Relaxed point defects in ScSiS3 (P-31m)

Each is one defect in a periodic cell, named by the atoms that it adds and removes. Nearby atoms may have rearranged, and its site needn't be the most stable one. Unless it was free, the lattice is the bulk crystal's, which may come from another functional.

Sc in place of one Si atom (S36Sc13Si11, charge +1), loosely relaxed in r2SCAN+rVV10:
60
Lattice="9.3056 5.3726 0 0 10.7451 0 0 0 12.8211" pbc="T T T"
Si 3.103 5.372 1.082
Si 6.205 10.751 1.068
S 8.337 7.046 1.303
S 1.944 10.741 1.302
S 8.315 14.398 1.321
S 2.067 3.579 1.581
S 5.174 5.373 1.586
S 2.068 7.166 1.587
S 5.165 8.948 1.575
S 8.283 10.741 1.588
S 5.159 12.546 1.591
Sc 9.296 16.085 2.732
S 0.998 1.731 4.784
S 4.145 3.563 4.794
S 1.015 5.372 4.8
S 7.31 5.374 4.779
S 4.143 7.177 4.817
S 7.246 8.934 4.789
S 0.996 9.02 4.776
S 4.115 10.742 4.795
S 7.247 12.551 4.814
Si 3.1 5.365 5.295
Si 6.202 10.739 5.28
Si 0 0.005 5.569
Sc 6.183 3.57 6.432
Sc 0 7.144 6.433
Sc 6.207 7.183 6.432
Sc 3.114 8.963 6.432
Sc 9.285 8.975 6.428
Sc 3.131 12.534 6.428
Si 3.105 5.383 7.511
Si 6.207 10.757 7.502
Si 0.002 0.013 7.764
S 2.06 3.573 7.997
S 5.19 5.381 8.017
S 2.062 7.187 8.022
S 5.168 8.956 8.01
S 8.283 10.752 8.021
S 5.166 12.552 8.025
S 8.253 7.207 8.105
S 2.109 10.753 8.097
S 8.256 14.302 8.08
S 4.134 3.574 11.108
S 1.034 5.366 11.112
S 4.131 7.149 11.123
S 7.238 8.944 11.147
S 4.129 10.738 11.146
S 7.239 12.533 11.15
S 0.966 1.671 11.415
S 7.384 5.365 11.42
S 0.955 9.077 11.419
Si 3.098 5.359 11.672
Si 6.202 10.739 11.669
Si 0.005 0.011 12.529
Sc 3.129 1.819 12.74
Sc 0.01 3.615 12.742
Sc 6.158 3.584 12.743
Sc 0.028 7.125 12.743
Sc 6.17 7.157 12.741
Sc 3.113 8.916 12.739

Sc in place of one Si atom (S36Sc13Si11, charge -1), loosely relaxed in r2SCAN+rVV10:
60
Lattice="9.3056 5.3726 0 0 10.7451 0 0 0 12.8211" pbc="T T T"
Si 3.105 5.372 1.109
Si 6.203 10.743 1.104
S 8.244 7.235 1.447
S 2.153 10.756 1.435
S 8.222 14.238 1.439
S 2.073 3.586 1.624
S 5.168 5.372 1.634
S 2.07 7.16 1.631
S 5.168 8.947 1.618
S 8.274 10.738 1.628
S 5.165 12.534 1.633
Sc 9.303 16.094 2.561
S 1.019 1.765 4.744
S 7.27 5.371 4.742
S 1.012 8.986 4.736
S 4.14 3.574 4.762
S 1.021 5.376 4.764
S 4.139 7.174 4.785
S 7.245 8.932 4.753
S 4.111 10.743 4.758
S 7.245 12.55 4.77
Si 6.2 10.738 5.244
Si 3.097 5.369 5.272
Si 9.304 5.378 5.42
Sc 6.194 3.578 6.385
Sc 6.211 7.168 6.385
Sc 3.097 8.963 6.384
Sc 9.294 8.969 6.378
Sc 3.121 12.54 6.381
Sc 9.304 12.534 6.384
Si 3.101 5.386 7.492
Si 6.206 10.755 7.468
Si 0.003 0.014 7.63
S 2.06 3.58 7.977
S 5.181 5.382 7.995
S 2.06 7.187 7.999
S 8.26 7.197 8.044
S 5.164 8.952 7.963
S 2.096 10.756 8.039
S 8.285 10.752 7.971
S 5.165 12.553 7.976
S 8.261 14.318 8.03
S 4.14 3.578 11.144
S 1.042 5.365 11.151
S 4.138 7.153 11.174
S 7.237 8.946 11.167
S 4.136 10.736 11.165
S 7.235 12.524 11.171
S 0.968 1.67 11.488
S 7.363 5.356 11.492
S 0.962 9.054 11.485
Si 3.104 5.36 11.699
Si 6.202 10.735 11.698
Si 0.001 10.74 12.556
Sc 6.168 3.562 12.809
Sc 0.006 7.125 12.804
Sc 6.194 7.166 12.807
Sc 3.111 8.939 12.8
Sc 9.303 8.981 12.8
Sc 3.134 12.549 12.795

Sc in place of one S atom (S35Sc13Si12, charge +3), relaxed in r2SCAN+rVV10:
60
Lattice="9.3056 5.3726 0 0 10.7451 0 0 0 12.8211" pbc="T T T"
Sc 0.085 7.175 0.039
Sc 6.344 7.155 0.075
Sc 6.389 14.385 0.058
Si 3.271 5.42 1.078
Si 6.207 10.678 1.092
Si 0.444 10.887 1.39
S 2.176 3.53 1.476
S 4.994 12.459 1.539
S 2.172 7.175 1.602
S 8.402 7.244 1.577
S 5.118 8.934 1.605
S 8.268 10.766 1.622
S 8.477 14.406 1.586
S 5.293 5.353 1.686
Sc 2.885 12.395 3.117
S 3.929 3.444 4.74
S 0.852 5.288 4.704
S 7.115 5.293 4.717
S 4.004 7.082 4.739
S 0.954 8.848 4.713
S 7.131 8.887 4.709
S 7.128 12.515 4.699
S 0.95 1.693 4.817
S 4 10.725 4.763
Si 2.901 5.324 5.229
Si 6.155 10.708 5.222
Si 9.169 15.953 5.258
Sc 6.095 7.094 6.331
Sc 9.188 12.472 6.345
Sc 2.952 8.834 6.402
Sc 9.141 8.935 6.406
Sc 6.111 14.267 6.364
Sc 2.976 12.459 6.643
Si 2.989 5.307 7.457
Si 9.175 5.317 7.486
Si 6.078 10.688 7.451
S 5.065 5.307 7.935
S 5.044 8.891 7.934
S 1.916 3.547 8.033
S 1.936 7.098 7.979
S 8.145 7.118 7.97
S 1.938 10.632 8.046
S 8.152 10.702 7.977
S 5.095 12.499 8.029
S 8.138 14.252 7.959
S 1.046 1.823 11.131
S 4.372 3.687 11.058
S 4.293 7.138 11.137
S 4.184 10.703 11.097
S 1.121 5.385 11.193
S 7.276 8.944 11.184
S 1.113 8.954 11.241
S 7.304 12.558 11.252
S 7.421 5.384 11.355
Si 3.195 5.381 11.665
Si 6.259 10.754 11.689
Si 0.191 10.759 11.944
Sc 3.223 1.948 12.327
Sc 3.232 8.813 12.625
Sc 9.298 8.996 12.756

Sc in place of one S atom (S35Sc13Si12, charge +5), relaxed in r2SCAN+rVV10:
60
Lattice="9.3056 5.3726 0 0 10.7451 0 0 0 12.8211" pbc="T T T"
Sc 9.185 12.309 0.042
Sc 6.138 6.955 0.075
Si 3.083 5.224 1.072
Si 6.06 10.451 1.101
S 2.019 3.319 1.479
S 4.875 12.273 1.499
Si 9.022 15.904 1.468
S 1.98 6.972 1.601
S 4.935 8.739 1.632
S 8.12 10.529 1.647
S 5.103 5.156 1.668
S 8.102 7.064 1.711
S 8.016 14.034 1.669
S 1.255 10.328 3.066
Sc 3.03 1.777 3.267
S 7.265 5.461 4.601
Si 0.063 0.273 4.824
S 4.086 3.647 4.793
S 0.966 5.574 4.811
S 4.092 7.316 4.801
S 7.299 9.058 4.76
S 7.332 12.65 4.797
S 1.111 2.172 4.906
S 4.162 10.879 4.921
Si 3.027 5.531 5.302
Si 6.339 10.854 5.326
Sc 6.3 7.202 6.258
Sc 6.273 3.671 6.352
Sc 9.286 9.112 6.532
Sc 3.352 8.971 6.649
Sc 9.269 12.461 6.629
Sc 3.162 1.933 6.727
Si 0.175 10.694 7.151
Si 3.178 5.463 7.526
Si 6.258 10.841 7.563
S 8.41 7.078 7.759
S 5.271 5.462 7.941
S 8.354 14.433 7.88
S 2.113 10.755 8.005
S 2.08 3.732 8.136
S 2.115 7.271 8.063
S 5.347 8.972 8.081
S 5.284 12.674 8.09
S 8.307 10.801 8.211
S 4.179 3.507 10.99
S 4.122 6.927 11.118
S 4.019 10.489 11.116
S 0.898 1.572 11.221
S 0.917 5.164 11.224
S 7.125 8.715 11.202
S 7.122 12.338 11.234
S 0.95 8.739 11.285
S 7.302 5.191 11.404
Si 3.005 5.182 11.66
Si 6.098 10.527 11.696
Si 0.066 10.519 11.996
Sc 3.114 12.514 12.317
Sc 3.091 8.575 12.633
Sc 9.127 8.768 12.792
Sc 6.139 14.179 12.79

Sc in place of one S atom (S35Sc13Si12, charge +4, atomic moments summing to 0.5 μB), relaxed in r2SCAN+rVV10:
60
Lattice="9.3056 5.3726 0 0 10.7451 0 0 0 12.8211" pbc="T T T"
Sc 6.192 7.055 0.033
Si 3.132 5.329 1.043
Si 6.115 10.557 1.061
Si 9.204 16.033 1.281
S 2.066 3.429 1.472
S 4.937 12.378 1.459
S 5.161 5.253 1.63
S 2.034 7.087 1.567
S 8.197 7.137 1.647
S 4.991 8.838 1.577
S 8.171 10.639 1.608
S 8.168 14.185 1.619
Sc 3.16 1.949 3.298
S 0.987 5.384 4.703
S 7.247 5.379 4.747
S 4.131 7.212 4.746
S 1.086 8.942 4.707
S 7.246 8.982 4.721
S 7.251 12.615 4.742
S 1.1 1.783 4.815
S 4.117 3.613 4.839
S 4.125 10.843 4.794
Si 3.019 5.483 5.265
Si 0.004 10.67 5.27
Si 6.282 10.805 5.252
Sc 0.017 7.189 6.359
Sc 6.225 7.19 6.353
Sc 3.077 8.938 6.43
Sc 9.266 9.028 6.406
Sc 6.275 14.366 6.451
Sc 3.115 1.805 6.723
Si 0.006 0.042 7.499
Si 3.117 5.418 7.493
Si 6.212 10.771 7.481
S 2.034 3.656 8.049
S 5.192 5.411 7.979
S 2.057 7.203 8.012
S 8.279 7.214 7.98
S 5.17 8.978 7.962
S 8.29 10.786 7.99
S 8.299 14.344 8.005
S 2.067 10.723 8.085
S 5.236 12.582 8.079
S 4.216 3.592 10.988
S 0.936 1.7 11.142
S 4.153 7.041 11.102
S 4.068 10.603 11.086
S 0.969 5.26 11.177
S 0.986 8.835 11.193
S 7.169 8.824 11.165
S 7.184 12.444 11.2
S 7.283 5.294 11.263
Si 3.051 5.284 11.632
Si 6.149 10.638 11.657
Si 0.054 10.628 11.818
Sc 3.134 1.855 12.308
Sc 3.11 8.709 12.599
Sc 9.174 8.873 12.758
Sc 9.254 12.416 12.818
Sc 6.217 14.285 12.761

Si in place of one Sc atom (S36Sc11Si13, charge +1), loosely relaxed in r2SCAN+rVV10:
60
Lattice="9.3056 5.3726 0 0 10.7451 0 0 0 12.8211" pbc="T T T"
Si 0.002 3.589 -0.001
Sc 6.185 7.134 0.006
Sc 3.083 8.96 0.013
Sc 3.155 12.507 0.001
Si 0.03 0.067 1.107
Si 3.031 5.37 1.105
Si 6.252 10.688 1.108
S 1.89 3.557 1.502
S 8.354 7.335 1.518
S 8.387 10.605 1.513
S 5.116 5.331 1.609
S 2.042 7.185 1.627
S 5.17 8.922 1.602
S 2.098 10.771 1.623
S 5.244 12.509 1.617
S 8.258 14.395 1.584
S 1.041 1.796 4.809
S 4.128 3.57 4.765
S 1.024 5.364 4.784
S 7.234 5.37 4.772
S 4.14 7.174 4.816
S 1.04 8.941 4.786
S 7.238 8.941 4.776
S 4.122 10.732 4.793
S 7.247 12.533 4.795
Si 3.1 5.368 5.3
Si 0.002 10.739 5.3
Si 6.201 10.736 5.3
Sc 6.186 3.588 6.393
Sc 0.02 7.157 6.41
Sc 6.225 7.159 6.408
Sc 3.084 8.961 6.427
Sc 9.288 8.961 6.41
Sc 3.121 12.532 6.41
Si 0.001 0.008 7.519
Si 3.107 5.379 7.519
Si 6.208 10.756 7.519
S 2.064 3.578 8.01
S 5.185 5.379 8.026
S 8.272 7.177 8.042
S 5.175 8.951 8.023
S 2.074 10.762 8.048
S 8.283 10.755 8.035
S 5.174 12.556 8.034
S 8.263 14.322 8.003
S 2.066 7.17 8.055
S 4.129 3.538 11.191
S 7.203 5.377 11.197
S 4.069 7.135 11.234
S 1.045 9.011 11.198
S 4.194 10.688 11.209
S 7.265 12.543 11.215
S 0.957 1.948 11.331
S 0.926 5.222 11.292
S 7.423 8.923 11.303
Si 3.058 5.307 11.711
Si 9.271 5.419 11.711
Si 6.276 10.724 11.711
Sc 6.185 3.582 12.804
Sc 0.018 7.196 12.806

Si in place of one Sc atom (S36Sc11Si13, charge -1), loosely relaxed in r2SCAN+rVV10:
60
Lattice="9.3056 5.3726 0 0 10.7451 0 0 0 12.8211" pbc="T T T"
Sc 3.063 1.798 -0.001
Sc 0.02 7.125 0.02
Sc 3.081 8.949 0.009
Si 3.097 5.353 1.132
Si 9.274 5.39 1.092
Si 6.231 10.734 1.109
S 2.054 3.583 1.627
S 5.194 5.367 1.607
S 2.082 7.173 1.645
S 8.255 7.18 1.601
S 5.167 8.943 1.603
S 8.3 10.741 1.616
S 2.052 10.752 1.611
S 5.162 12.525 1.61
S 8.259 14.309 1.584
S 1.043 1.793 4.816
S 4.133 3.562 4.78
S 1.02 5.357 4.794
S 7.231 5.364 4.786
S 4.138 7.166 4.815
S 1.037 8.938 4.787
S 7.239 8.938 4.784
S 4.125 10.729 4.798
S 7.244 12.533 4.813
Si 3.098 5.361 5.298
Si 0.001 10.737 5.298
Si 6.202 10.732 5.302
Sc 6.182 3.587 6.399
Sc 0.022 7.153 6.407
Sc 6.222 7.157 6.404
Sc 3.084 8.953 6.42
Sc 9.286 8.952 6.411
Sc 3.125 12.528 6.412
Si 0.003 0.007 7.517
Si 3.104 5.376 7.517
Si 6.209 10.751 7.521
S 2.062 3.574 8.002
S 5.181 5.379 8.021
S 2.068 7.171 8.041
S 8.267 7.173 8.031
S 5.169 8.946 8.007
S 2.078 10.757 8.032
S 8.286 10.752 8.027
S 5.173 12.549 8.036
S 8.266 14.319 7.994
S 1.02 1.766 11.184
S 4.109 3.563 11.204
S 0.996 5.337 11.238
S 7.22 5.326 11.189
S 4.132 7.152 11.237
S 1.036 8.911 11.214
S 7.25 8.902 11.203
S 4.128 10.722 11.223
S 7.236 12.51 11.229
Si 3.062 5.36 11.735
Si 6.214 10.694 11.717
Si 9.304 16.101 11.695
Sc 6.174 3.564 12.818
Sc 6.229 7.144 12.813
Si 9.281 8.944 12.811

Si in place of one S atom (S35Sc12Si13, charge +2), loosely relaxed in r2SCAN+rVV10:
60
Lattice="9.3056 5.3726 0 0 10.7451 0 0 0 12.8211" pbc="T T T"
Sc 6.166 3.601 0.023
Sc 6.175 7.173 0.034
Sc 9.213 8.978 0.035
Sc 9.234 12.527 0.025
Si 3.068 5.384 1.095
Si 6.106 10.767 1.091
S 2.025 3.562 1.564
S 5.119 5.385 1.634
Si 9.087 5.389 1.561
S 2.018 7.199 1.595
S 5.04 8.982 1.593
S 8.182 10.763 1.636
S 5.002 12.537 1.581
S 8.084 7.292 1.69
S 8.085 14.224 1.662
Si 1.762 10.697 2.91
S 1.179 1.63 4.491
S 1.139 9.045 4.496
S 4.185 3.541 4.731
S 1.073 5.352 4.73
S 7.221 5.368 4.683
S 7.328 8.923 4.738
S 4.182 7.172 4.75
S 4.229 10.727 4.779
S 7.326 12.54 4.753
Si 3.159 5.351 5.235
Si 9.264 5.355 5.185
Si 6.319 10.729 5.253
Sc 6.25 14.323 6.345
Sc 0.03 3.622 6.374
Sc 0.05 7.102 6.371
Sc 6.263 7.155 6.352
Sc 3.205 8.947 6.387
Sc 3.235 12.516 6.39
Si 0.083 10.746 7.418
Si 3.169 5.369 7.452
Si 6.269 10.748 7.471
S 2.115 3.553 7.927
S 8.353 7.166 7.927
S 2.135 10.742 7.948
S 8.356 14.319 7.901
S 5.244 5.369 7.97
S 2.114 7.176 7.95
S 5.238 8.946 7.975
S 8.369 10.741 7.98
S 5.245 12.547 7.997
S 4.154 3.65 11.093
S 4.122 7.149 11.148
S 0.954 5.379 11.195
S 7.192 8.942 11.188
S 4.061 10.748 11.184
S 7.185 12.553 11.201
S 0.976 1.761 11.345
S 0.992 8.988 11.34
S 7.313 5.38 11.387
Si 3.027 5.387 11.687
Si 6.163 10.743 11.694
Si 0.043 10.741 12.083
Sc 3.158 1.962 12.606
Sc 3.141 8.842 12.692

Si in place of one S atom (S35Sc12Si13, charge -2), loosely relaxed in r2SCAN+rVV10:
60
Lattice="9.3056 5.3726 0 0 10.7451 0 0 0 12.8211" pbc="T T T"
Sc 6.141 3.571 0.019
Sc 6.193 7.128 0.002
Sc 0.002 7.151 0.073
Sc 3.08 8.944 0.05
Sc 9.285 8.898 0.072
Sc 3.147 12.496 0.067
Si 3.071 5.368 1.135
Si 6.208 10.717 1.141
Si 0.004 10.739 1.352
S 2.062 3.561 1.639
S 5.145 5.369 1.644
S 8.145 7.181 1.648
S 5.189 8.909 1.625
S 8.158 14.281 1.599
S 2.059 7.167 1.676
S 8.281 10.722 1.664
S 5.213 12.529 1.661
Si 2.189 10.762 1.785
S 1.069 8.959 4.75
S 1.06 1.814 4.788
S 4.144 3.575 4.76
S 1.037 5.374 4.753
S 7.251 5.374 4.763
S 4.153 7.174 4.787
S 7.235 8.947 4.758
S 4.095 10.738 4.754
S 7.244 12.553 4.789
Si 6.178 10.746 5.238
Si 3.11 5.374 5.279
Si 0.025 10.752 5.258
Sc 6.194 3.6 6.377
Sc 0.032 7.179 6.358
Sc 6.228 7.173 6.382
Sc 3.083 8.962 6.393
Sc 9.29 8.977 6.372
Sc 3.12 12.536 6.39
Si 0.017 0.019 7.482
Si 3.107 5.389 7.502
Si 6.204 10.763 7.465
S 2.062 3.588 7.971
S 5.19 5.394 7.991
S 2.066 7.181 8.001
S 8.287 7.186 8.002
S 5.176 8.961 7.98
S 2.085 10.764 8.014
S 8.285 10.774 7.972
S 5.181 12.563 8
S 8.279 14.337 7.966
S 4.111 3.568 11.187
S 4.123 7.132 11.217
S 7.241 8.913 11.222
S 4.139 10.707 11.212
S 1.027 1.763 11.3
S 0.993 5.338 11.259
S 7.269 5.322 11.309
S 1.005 8.917 11.274
S 7.238 12.51 11.26
Si 3.084 5.346 11.732
Si 6.197 10.706 11.739
Si 0.046 10.715 11.922

Si in place of one S atom (S35Sc12Si13, charge +3, atomic moments summing to 0.5 μB), relaxed in r2SCAN+rVV10:
60
Lattice="9.3056 5.3726 0 0 10.7451 0 0 0 12.8211" pbc="T T T"
Sc 0.05 3.609 0.011
Sc 0.072 7.139 0.007
Sc 6.329 7.159 0.046
Sc 6.311 14.339 0.032
Si 3.206 5.381 1.074
Si 6.219 10.759 1.07
S 2.16 3.554 1.533
Si 9.287 5.371 1.452
S 5.255 5.38 1.629
S 2.158 7.205 1.557
S 5.128 8.98 1.561
S 8.298 10.754 1.612
S 5.104 12.524 1.572
S 8.284 7.244 1.696
S 8.27 14.244 1.684
Si 1.813 10.727 3.183
S 1.036 1.651 4.542
S 1.025 9.066 4.534
S 7.09 5.374 4.68
S 7.191 8.928 4.718
S 7.201 12.552 4.748
S 4.039 3.541 4.754
S 0.931 5.368 4.753
S 4.04 7.183 4.773
S 4.045 10.738 4.784
Si 9.107 5.362 5.246
Si 6.191 10.738 5.209
Si 3.017 5.359 5.255
Sc 6.113 3.591 6.347
Sc 6.128 7.156 6.353
Sc 9.189 9.019 6.397
Sc 9.21 12.462 6.419
Sc 3.089 1.808 6.459
Sc 3.07 8.931 6.457
Si 6.093 10.756 7.446
Si 3.036 5.376 7.473
Si 9.259 5.379 7.473
S 8.218 7.179 7.938
S 8.216 14.323 7.923
S 1.967 3.573 7.963
S 5.117 5.375 7.971
S 1.973 7.176 7.989
S 5.112 8.947 7.99
S 2.007 10.749 7.991
S 8.19 10.744 7.98
S 5.115 12.561 8.008
S 4.321 3.65 11.067
S 4.305 7.107 11.093
S 4.189 10.741 11.144
S 1.097 5.37 11.177
S 7.319 8.93 11.188
S 7.316 12.554 11.202
S 1.115 1.774 11.277
S 1.122 8.956 11.26
S 7.465 5.368 11.387
Si 3.177 5.374 11.665
Si 6.29 10.739 11.675
Si 0.223 10.731 11.982
Sc 3.294 1.974 12.542
Sc 3.289 8.788 12.58

Si in place of one S atom (S35Sc12Si13, charge -1, atomic moments summing to 0.4 μB), loosely relaxed in r2SCAN+rVV10:
60
Lattice="9.3056 5.3726 0 0 10.7451 0 0 0 12.8211" pbc="T T T"
Sc 6.175 3.576 0.014
Sc 6.197 7.136 0.004
Sc 3.103 8.945 0.029
Sc 0.001 7.163 0.076
Sc 9.28 8.907 0.062
Si 3.087 5.355 1.138
Si 6.205 10.724 1.125
Si 9.26 5.398 1.352
S 2.065 3.534 1.619
S 5.16 5.358 1.641
S 5.185 8.919 1.621
S 5.17 12.52 1.642
S 8.16 14.283 1.624
S 2.068 7.16 1.665
S 8.139 7.205 1.675
S 8.277 10.734 1.662
Si 2.163 10.72 1.821
S 1.05 1.806 4.788
S 4.145 3.572 4.765
S 1.032 5.369 4.761
S 7.242 5.368 4.764
S 4.151 7.174 4.795
S 7.239 8.946 4.761
S 1.061 8.952 4.757
S 4.119 10.737 4.767
S 7.243 12.55 4.787
Si 3.108 5.371 5.275
Si 0.015 10.745 5.272
Si 6.2 10.745 5.265
Sc 6.195 3.597 6.382
Sc 0.026 7.168 6.367
Sc 6.233 7.168 6.382
Sc 3.083 8.957 6.397
Sc 9.287 8.977 6.381
Sc 3.126 12.538 6.39
Si 0.015 0.017 7.493
Si 3.108 5.386 7.494
Si 6.21 10.761 7.485
S 2.063 3.585 7.977
S 5.188 5.391 7.997
S 2.065 7.177 8.009
S 8.283 7.187 8.002
S 5.176 8.957 7.977
S 2.088 10.764 8.01
S 8.288 10.769 7.992
S 5.178 12.56 8.003
S 8.277 14.331 7.969
S 4.124 3.574 11.177
S 4.13 7.133 11.226
S 7.247 8.915 11.213
S 4.148 10.703 11.184
S 1.012 1.765 11.282
S 7.262 5.333 11.285
S 0.995 5.351 11.265
S 1.015 8.943 11.294
S 7.247 12.516 11.252
Si 3.083 5.345 11.736
Si 6.208 10.71 11.725
Si 0.025 10.728 11.921
Sc 3.151 12.504 12.807

S in place of one Sc atom (S37Sc11Si12, charge +1), relaxed in r2SCAN+rVV10:
60
Lattice="9.3056 5.3726 0 0 10.7451 0 0 0 12.8211" pbc="T T T"
Sc 0.024 7.18 0.001
Sc 3.088 8.961 0.018
Sc 3.133 12.526 0
Si 0.026 0.049 1.095
Si 3.056 5.377 1.12
Si 6.238 10.713 1.115
S 1.99 3.564 1.596
S 5.148 5.354 1.604
S 2.053 7.185 1.636
S 8.3 7.272 1.572
S 5.178 8.932 1.604
S 8.352 10.69 1.589
S 2.089 10.777 1.62
S 5.224 12.528 1.617
S 8.269 14.373 1.581
S 1.04 1.795 4.81
S 4.126 3.57 4.761
S 1.022 5.365 4.788
S 7.234 5.37 4.771
S 4.138 7.173 4.818
S 1.04 8.939 4.789
S 7.237 8.938 4.777
S 4.122 10.728 4.795
S 7.247 12.531 4.796
Si 3.098 5.367 5.3
Si 0.001 10.737 5.301
Si 6.2 10.733 5.3
Sc 6.185 3.587 6.39
Sc 0.019 7.156 6.412
Sc 6.222 7.158 6.408
Sc 3.083 8.96 6.431
Sc 9.286 8.96 6.409
Sc 3.121 12.53 6.409
Si 3.106 5.376 7.519
Si 9.304 5.38 7.52
Si 6.208 10.755 7.519
S 2.063 3.574 8.008
S 5.184 5.376 8.024
S 8.269 7.177 8.039
S 5.175 8.951 8.025
S 8.283 10.755 8.035
S 5.173 12.555 8.032
S 8.259 14.322 8
S 2.067 7.167 8.057
S 2.072 10.762 8.05
S 1.005 1.873 11.225
S 4.124 3.545 11.191
S 0.963 5.303 11.227
S 7.212 5.368 11.189
S 4.1 7.14 11.238
S 7.333 8.905 11.237
S 1.041 8.982 11.203
S 4.176 10.697 11.21
S 7.267 12.535 11.216
Si 3.068 5.322 11.717
Si 9.28 5.404 11.693
Si 6.253 10.733 11.715
Sc 6.188 3.579 12.801
Sc 6.191 7.136 12.817
S 9.29 8.945 12.815

S in place of one Sc atom (S37Sc11Si12, charge -1), loosely relaxed in r2SCAN+rVV10:
60
Lattice="9.3056 5.3726 0 0 10.7451 0 0 0 12.8211" pbc="T T T"
Sc 6.177 14.3 0.035
Sc 6.342 7.155 0.107
Sc 9.198 12.283 0.183
Si 3.067 5.33 1.092
Si 9.247 5.386 1.084
Si 6.176 10.783 1.22
S 1.979 3.612 1.539
S 4.974 12.554 1.52
S 5.155 5.378 1.589
S 2.051 7.126 1.625
S 5.129 8.935 1.579
S 2.04 10.722 1.574
S 8.238 14.294 1.601
S 8.256 7.131 1.694
S 8.028 10.944 2.094
S 1.059 1.799 4.803
S 4.166 3.577 4.787
S 1.04 5.384 4.804
S 7.24 5.366 4.81
S 4.169 7.166 4.802
S 1.053 8.944 4.781
S 7.258 8.943 4.812
S 4.163 10.747 4.77
S 7.252 12.585 4.895
Si 3.121 5.369 5.294
Si 0.015 10.743 5.297
Si 6.23 10.75 5.309
Sc 0.01 3.591 6.396
Sc 0.03 7.18 6.428
Sc 6.246 7.162 6.413
Sc 3.118 8.962 6.379
Sc 3.14 12.533 6.387
Sc 6.206 3.606 6.453
Si 3.128 5.386 7.513
Si 0.037 10.763 7.518
Si 6.218 10.763 7.527
S 2.089 3.579 7.992
S 5.195 5.4 8.048
S 2.097 7.186 8.034
S 8.298 7.188 8.02
S 5.187 8.953 8.01
S 2.127 10.74 7.977
S 8.301 10.759 8.02
S 5.174 12.552 8.047
S 8.302 14.345 8.037
S 1.13 1.497 10.921
S 1.064 5.517 10.979
S 4.128 3.532 11.131
S 7.408 9.074 11.137
S 7.205 5.357 11.236
S 4.199 7.153 11.208
S 4.176 10.68 11.199
S 7.251 12.554 11.236
S 0.964 8.768 11.314
Si 3.199 5.34 11.683
Si 0.017 10.663 11.68
Si 6.208 10.8 11.795
S 9.248 9.62 12.232
Sc 2.91 1.801 12.717
Sc 3.047 8.921 12.812

S in place of one Sc atom (S37Sc11Si12, charge -3), relaxed in r2SCAN+rVV10:
60
Lattice="9.3056 5.3726 0 0 10.7451 0 0 0 12.8211" pbc="T T T"
Sc 2.851 1.893 0.042
Sc 6.158 3.557 0.016
Sc 9.237 12.321 0.055
Si 3.01 5.304 1.103
Si 9.19 5.391 1.11
Si 6.195 10.75 1.165
S 5.147 5.43 1.489
S 5.033 12.531 1.537
S 2.039 7.144 1.62
S 5.109 8.937 1.604
S 1.989 10.72 1.617
S 8.21 14.286 1.602
S 8.215 7.12 1.731
S 2.274 3.557 1.94
S 8.054 10.876 2.031
S 1.07 1.778 4.817
S 4.202 3.548 4.824
S 7.248 5.345 4.819
S 1.053 5.359 4.809
S 4.176 7.142 4.792
S 1.055 8.929 4.779
S 7.273 8.918 4.809
S 4.172 10.735 4.762
S 7.275 12.557 4.877
Si 3.136 5.342 5.285
Si 0.023 10.725 5.304
Si 6.244 10.728 5.288
Sc 0.019 3.569 6.4
Sc 6.246 7.145 6.41
Sc 0.041 7.152 6.42
Sc 3.126 8.95 6.363
Sc 3.156 12.519 6.394
Sc 6.23 14.324 6.46
Si 3.144 5.366 7.505
Si 0.048 10.748 7.527
Si 6.229 10.736 7.51
S 2.102 3.559 7.979
S 2.116 7.175 8.001
S 8.301 7.168 8.019
S 5.175 8.935 7.965
S 2.134 10.731 7.991
S 8.308 10.733 8.01
S 5.191 12.523 8.043
S 8.322 14.319 8.033
S 5.206 5.378 8.05
S 1.178 5.569 10.781
S 1.059 1.618 11.014
S 6.939 8.905 10.955
S 4.089 3.554 11.192
S 7.213 5.331 11.199
S 4.201 7.18 11.216
S 7.174 12.498 11.217
S 0.975 8.847 11.27
S 4.044 10.806 11.324
Si 3.138 5.402 11.673
Si 0.006 10.717 11.701
Si 6.16 10.668 11.736
S 0.28 4.619 12.37
Sc 6.344 7.243 12.802
Sc 3.047 8.948 12.817

S in place of one Sc atom (S37Sc11Si12, charge -2, atomic moments summing to 0.6 μB), relaxed in r2SCAN+rVV10:
60
Lattice="9.3056 5.3726 0 0 10.7451 0 0 0 12.8211" pbc="T T T"
Sc 6.167 3.56 0.03
Sc 6.348 7.221 0.057
Sc 9.209 12.322 0.078
Si 3.06 5.33 1.104
Si 9.208 5.396 1.108
Si 6.16 10.775 1.189
S 4.994 12.557 1.54
S 5.159 5.414 1.558
S 2.027 7.131 1.607
S 5.095 8.945 1.603
S 2.006 10.727 1.602
S 8.221 14.287 1.597
S 8.232 7.125 1.742
S 2.132 3.592 1.756
S 8.032 10.897 2.026
S 1.072 1.777 4.81
S 4.19 3.553 4.799
S 7.251 5.344 4.815
S 1.054 5.36 4.805
S 4.177 7.144 4.794
S 1.062 8.926 4.778
S 7.274 8.92 4.809
S 4.174 10.733 4.772
S 7.274 12.556 4.876
Si 3.136 5.345 5.288
Si 0.027 10.723 5.3
Si 6.246 10.728 5.297
Sc 0.024 3.567 6.399
Sc 6.251 7.143 6.409
Sc 0.044 7.153 6.42
Sc 3.129 8.947 6.371
Sc 3.151 12.518 6.392
Sc 6.227 14.323 6.45
Si 3.145 5.365 7.506
Si 0.048 10.744 7.522
Si 6.233 10.738 7.518
S 2.104 3.56 7.988
S 5.21 5.376 8.045
S 2.116 7.17 8.014
S 8.304 7.166 8.019
S 5.185 8.934 7.984
S 2.135 10.727 7.989
S 8.314 10.733 8.016
S 5.191 12.527 8.041
S 8.317 14.319 8.031
S 1.185 5.582 10.863
S 1.068 1.594 10.987
S 7.067 8.956 11.052
S 4.118 3.549 11.167
S 7.199 5.351 11.226
S 4.22 7.186 11.219
S 7.184 12.515 11.226
S 0.955 8.833 11.285
S 4.063 10.765 11.266
Si 3.206 5.389 11.681
Si 9.303 16.085 11.702
Si 6.146 10.717 11.766
S 0.143 4.515 12.269
Sc 2.872 1.852 12.794
Sc 3.034 8.945 12.818
